Relaxed structures from a DFT study of the aqueous equilibrium [WO2(H3SiO4)(OH)(H2O)2] + H4SiO4 ⇌ [WO2(H3SiO4)2(H2O)2] + H2O; ligand, in any protonation state: silicate

They can include metastable forms and fragments. Learned potentials proposed many of the starting structures.

A dissolved species (10 H, 12 O, 2 Si and 1 W atoms, singlet), relaxed in B3LYP-D4 in a continuum of water:
25
pbc="F F F"
W -1.723 0.29 0.984
O 0.637 1.383 -1.843
Si 0.823 2.136 -0.382
O -0.495 1.686 0.439
O 2.227 1.707 0.32
O 0.782 3.763 -0.494
O -0.115 -0.741 1.347
Si 0.972 -1.841 0.891
O 2.353 -1.008 0.536
O 1.21 -2.866 2.137
O 0.45 -2.686 -0.41
O -3.109 1.214 0.04
O -1.187 -0.501 -1.244
O -2.701 -1.356 0.959
O -2.146 0.802 2.561
H 1.379 1.318 -2.463
H 2.383 0.737 0.426
H 1.579 4.245 -0.759
H 3.035 -1.42 -0.017
H 2.012 -3.407 2.18
H -0.124 -2.164 -1.007
H -3.13 1.252 -0.929
H -1.95 -0.637 -1.828
H -0.576 0.122 -1.711
H -2.586 -2.026 0.267

A dissolved species (10 H, 12 O, 2 Si and 1 W atoms, singlet), relaxed in B3LYP-D4 in a continuum of water:
25
pbc="F F F"
W -0.178 -0.603 -2.016
O -1.188 -0.311 0.206
Si -1.993 1.045 0.706
O -0.818 2.195 0.676
O -3.235 1.332 -0.299
O -2.664 0.867 2.175
O 2.651 -3.081 0.568
Si 1.832 -1.677 0.521
O 1.029 -1.608 -0.87
O 0.674 -1.578 1.692
O 2.802 -0.353 0.542
O -1.37 -1.825 -2.309
O -1.349 0.923 -2.288
O 0.771 -0.56 -3.461
O 1.041 1.132 -1.057
H -1.033 3.13 0.82
H 3.326 -0.1 1.317
H -2.116 0.916 2.973
H 0.883 -1.314 2.601
H -2.954 1.29 -1.237
H 3.16 -3.335 1.353
H -0.942 1.775 -2.513
H -0.661 -0.806 0.886
H 0.509 1.696 -0.448
H 1.825 0.849 -0.537

A dissolved species (10 H, 12 O, 2 Si and 1 W atoms, singlet), relaxed in B3LYP-D4 in a continuum of water:
25
pbc="F F F"
W -1.642 0.367 1.163
O 2.18 1.643 -0.327
Si 0.67 2.158 -0.648
O -0.429 1.697 0.443
O 0.687 3.79 -0.661
O 0.108 1.519 -2.064
O -0.049 -0.743 1.361
Si 1.031 -1.791 0.8
O 0.358 -2.428 -0.557
O 2.426 -1.048 0.333
O 1.318 -2.878 1.981
O -3.099 1.322 0.37
O -1.502 -0.454 -1.064
O -2.684 -1.231 1.333
O -1.831 0.943 2.765
H 2.328 0.684 -0.16
H 1.41 4.257 -1.106
H 0.68 1.485 -2.846
H 0.897 -2.918 -1.196
H 3.187 -1.057 0.935
H 1.972 -3.581 1.849
H -3.289 1.237 -0.578
H -0.96 -1.274 -1.101
H -1.027 0.186 -1.643
H -2.739 -1.885 0.618

A dissolved species (10 H, 12 O, 2 Si and 1 W atoms, singlet), relaxed in B3LYP-D4 in a continuum of water:
25
pbc="F F F"
W 0.746 -0.105 -1.626
O -0.626 -1.471 -1.6
Si -1.803 -2.193 -0.771
O -2.427 -3.361 -1.718
O -2.889 -1.013 -0.403
O -1.112 -2.782 0.6
O 1.688 1.324 -0.718
Si 1.868 2.181 0.633
O 3.04 3.28 0.371
O 2.251 1.102 1.814
O 0.404 2.866 0.94
O 0.308 0.722 -3.085
O 2.098 -1.067 -2.127
O 0.998 -0.994 0.518
O -1.01 1.017 -0.56
H -3.122 -3.948 -1.383
H -3.62 -1.172 0.214
H -1.654 -3.087 1.345
H 3.3 3.898 1.071
H 2.266 1.362 2.748
H 0.216 3.298 1.788
H 1.367 -0.451 1.246
H 0.338 -1.622 0.879
H -1.816 0.524 -0.299
H -0.81 1.694 0.12

A dissolved species with 12 outer waters (34 H, 24 O, 2 Si and 1 W atoms, singlet), relaxed in B3LYP-D4 in a continuum of water:
61
pbc="F F F"
W 0.788 0.425 -1.242
O -0.671 -0.849 -1.355
Si -1.923 -1.559 -0.632
O -2.674 -2.662 -1.544
O -2.934 -0.316 -0.214
O -1.304 -2.29 0.707
O 1.655 1.868 -0.298
Si 1.593 2.886 0.966
O 2.858 3.9 0.987
O 1.574 1.9 2.294
O 0.193 3.719 0.846
O 0.641 1.153 -2.81
O 2.133 -0.649 -1.438
O 0.609 -0.25 0.975
O -1.063 1.728 -0.563
H -3.265 -2.375 -2.312
H -3.613 -0.45 0.467
H -1.871 -2.785 1.319
H 3.756 3.486 1.124
H 1.312 2.267 3.18
H -0.192 4.152 1.663
H 0.82 0.39 1.692
H -0.032 -0.91 1.296
H -1.834 1.244 -0.203
H -0.871 2.501 0.017
O -4.172 -1.835 -3.528
H -5.037 -2.275 -3.55
H -4.358 -0.905 -3.249
O -4.357 0.696 -2.474
H -3.957 0.44 -1.615
H -5.243 1.027 -2.256
O 1.279 -3.453 0.429
H 0.388 -3.091 0.614
H 1.295 -4.316 0.869
O 0.778 2.977 4.627
H 1.483 3.374 5.164
H 0.318 2.364 5.223
O 0.989 -4.037 -2.309
H 1.158 -3.777 -1.376
H 0.108 -4.478 -2.279
O -2.414 2.715 -2.933
H -3.147 2.068 -2.87
H -1.836 2.463 -2.187
O 3.888 0.348 2.432
H 3.031 0.826 2.493
H 4.149 0.177 3.35
O 0.633 -2.118 -4.253
H 0.78 -2.778 -3.532
H 0.61 -2.646 -5.064
O 3.716 -2.233 1.246
H 2.808 -2.506 1.001
H 3.645 -1.331 1.62
O -1.575 -5.105 -2.241
H -2.023 -4.279 -1.95
H -1.726 -5.74 -1.524
O 5.168 2.569 1.342
H 5.764 2.973 1.991
H 4.844 1.739 1.769
O -0.716 4.779 3.105
H -1.669 4.658 3.234
H -0.286 4.185 3.761

A dissolved species with 12 outer waters (34 H, 24 O, 2 Si and 1 W atoms, singlet), relaxed in B3LYP-D4 in a continuum of water:
61
pbc="F F F"
W 0.339 -0.471 -2.188
O -1.12 -1.734 -2.121
Si -2.195 -2.366 -1.077
O -3.231 -3.309 -1.902
O -2.984 -1.126 -0.348
O -1.315 -3.211 0.032
O 1.311 0.991 -1.397
Si 1.467 1.986 -0.125
O 2.762 2.953 -0.261
O 1.568 1.066 1.253
O 0.075 2.826 -0.057
O 0.105 0.166 -3.789
O 1.66 -1.592 -2.399
O 0.263 -0.975 0.056
O -1.408 0.861 -1.429
H -3.883 -3.764 -1.309
H -2.92 -1.007 0.642
H -1.791 -3.501 0.855
H 3.651 2.479 -0.32
H 2.422 0.959 1.701
H -0.069 3.479 0.697
H 0.835 -0.521 0.707
H -0.035 -1.838 0.4
H -2.097 0.347 -0.945
H -1.163 1.63 -0.872
O -2.933 -3.596 2.138
H -2.73 -4.114 2.932
H -2.908 -2.647 2.408
O -0.076 4.6 1.865
H 0.866 4.906 1.815
H -0.168 4.19 2.739
O -0.667 0.709 3.012
H 0.106 0.834 2.424
H -0.29 0.455 3.868
O -0.57 4.336 -2.427
H -0.375 3.812 -1.627
H -0.808 3.674 -3.113
O 2.538 5.248 1.355
H 2.748 4.474 0.788
H 3.157 5.19 2.099
O 4.935 1.492 -0.44
H 5.474 1.492 0.366
H 4.612 0.556 -0.542
O 4.019 -1.036 -0.796
H 3.686 -1.529 -0.009
H 3.291 -1.123 -1.442
O -1.228 2.526 -4.467
H -2.178 2.332 -4.442
H -0.794 1.671 -4.25
O -2.787 -0.849 2.297
H -1.987 -0.317 2.548
H -3.543 -0.382 2.686
O 1.395 -3.917 -0.685
H 0.455 -3.857 -0.422
H 1.499 -3.201 -1.344
O -4.733 -4.384 0.111
H -4.221 -4.137 0.914
H -5.6 -3.966 0.227
O 2.922 -2.598 1.227
H 2.316 -2.065 1.764
H 2.335 -3.108 0.616

A dissolved species with 12 outer waters (34 H, 24 O, 2 Si and 1 W atoms, singlet), relaxed in B3LYP-D4 in a continuum of water:
61
pbc="F F F"
W -1.718 -0.151 1.047
O -0.105 2.467 -1.334
Si 0.413 2.433 0.233
O -0.625 1.454 0.98
O 1.953 1.869 0.317
O 0.355 3.889 0.943
O -0.089 -1.108 0.619
Si 1.181 -1.81 -0.064
O 2.068 -0.587 -0.738
O 1.995 -2.613 1.088
O 0.744 -2.879 -1.232
O -3.245 0.92 0.891
O -1.627 0.215 -1.364
O -2.716 -1.665 0.389
O -1.755 -0.447 2.741
H 0.446 2.866 -2.024
H 2.106 0.979 -0.097
H 1.12 4.541 0.885
H 2.874 -0.805 -1.231
H 2.706 -3.285 0.861
H 0.306 -2.469 -2.041
H -3.366 1.677 0.229
H -2.554 0.174 -1.702
H -1.241 1.089 -1.594
H -2.301 -2.54 0.134
O 1.748 -1.45 3.587
H 2.352 -1.859 4.224
H 1.886 -1.947 2.749
O 3.766 -4.451 0.433
H 4.624 -4.085 0.171
H 3.348 -4.772 -0.407
O -2.237 4.894 0.827
H -2.243 5.774 0.42
H -1.286 4.649 0.897
O -4.191 -0.605 -1.774
H -3.859 -1.147 -1.026
H -4.282 -1.227 -2.512
O 4.187 3.513 0.489
H 3.463 2.855 0.381
H 4.661 3.509 -0.357
O -1.656 -4.012 -0.285
H -2.173 -4.424 -0.994
H -0.794 -3.784 -0.695
O -3.457 2.978 -0.687
H -3.012 3.701 -0.172
H -2.882 2.832 -1.454
O 2.399 5.538 0.861
H 2.377 6.13 0.093
H 3.142 4.907 0.685
O 2.6 1.176 3.069
H 2.397 1.364 2.134
H 2.286 0.257 3.221
O 2.274 -5.139 -1.746
H 2.701 -5.054 -2.612
H 1.7 -4.343 -1.664
O -5.167 -2.168 1.617
H -4.303 -1.983 1.185
H -5.811 -2.118 0.895
O -0.556 -1.632 -3.139
H -0.94 -0.923 -2.571
H 0.01 -1.17 -3.777

A dissolved species with 12 outer waters (34 H, 24 O, 2 Si and 1 W atoms, singlet), relaxed in B3LYP-D4 in a continuum of water:
61
pbc="F F F"
W -2.356 0.537 1.642
O -0.063 1.992 -1.149
Si -0.089 2.762 0.314
O -1.318 2.108 1.134
O 1.358 2.531 1.06
O -0.345 4.358 0.184
O -0.62 -0.219 2.181
Si 0.618 -1.155 1.776
O 1.842 -0.125 1.364
O 1.029 -2.134 3.005
O 0.238 -2.108 0.476
O -3.78 1.187 0.563
O -1.484 -0.202 -0.504
O -3.049 -1.221 1.585
O -2.929 1.037 3.182
H 0.801 1.956 -1.661
H 1.62 1.588 1.203
H 0.345 4.91 -0.277
H 2.665 -0.475 0.99
H 1.737 -2.828 2.847
H -0.358 -1.648 -0.159
H -3.872 0.912 -0.385
H -2.266 -0.21 -1.12
H -0.896 0.498 -0.881
H -3.032 -1.829 0.795
O 2.238 2 -2.459
H 2.666 1.131 -2.476
H 2.794 2.553 -1.854
O -1.154 -3.889 3.687
H -0.411 -3.26 3.601
H -1.278 -4.206 2.769
O 3.34 3.644 -0.583
H 2.815 3.261 0.153
H 4.269 3.733 -0.262
O -3.019 -2.913 -0.522
H -2.353 -2.505 -1.098
H -2.527 -3.654 -0.093
O 2.816 -3.996 2.429
H 3.732 -3.719 2.585
H 2.719 -4.04 1.445
O 2.214 -3.964 -0.249
H 2.89 -3.58 -0.828
H 1.522 -3.273 -0.167
O 5.956 3.933 0.227
H 6.08 4.746 0.743
H 6.251 3.224 0.82
O -1.247 -4.458 0.892
H -0.812 -5.258 0.561
H -0.609 -3.727 0.736
O -2.077 2.12 -3.176
H -1.37 2.116 -2.495
H -1.616 1.973 -4.015
O 1.626 5.729 -1.022
H 1.479 5.828 -1.975
H 2.349 5.059 -0.938
O -3.675 0.25 -1.949
H -3.249 0.819 -2.629
H -4.126 -0.523 -2.359
O -4.91 -2.141 -2.5
H -4.754 -2.616 -3.331
H -4.368 -2.614 -1.834
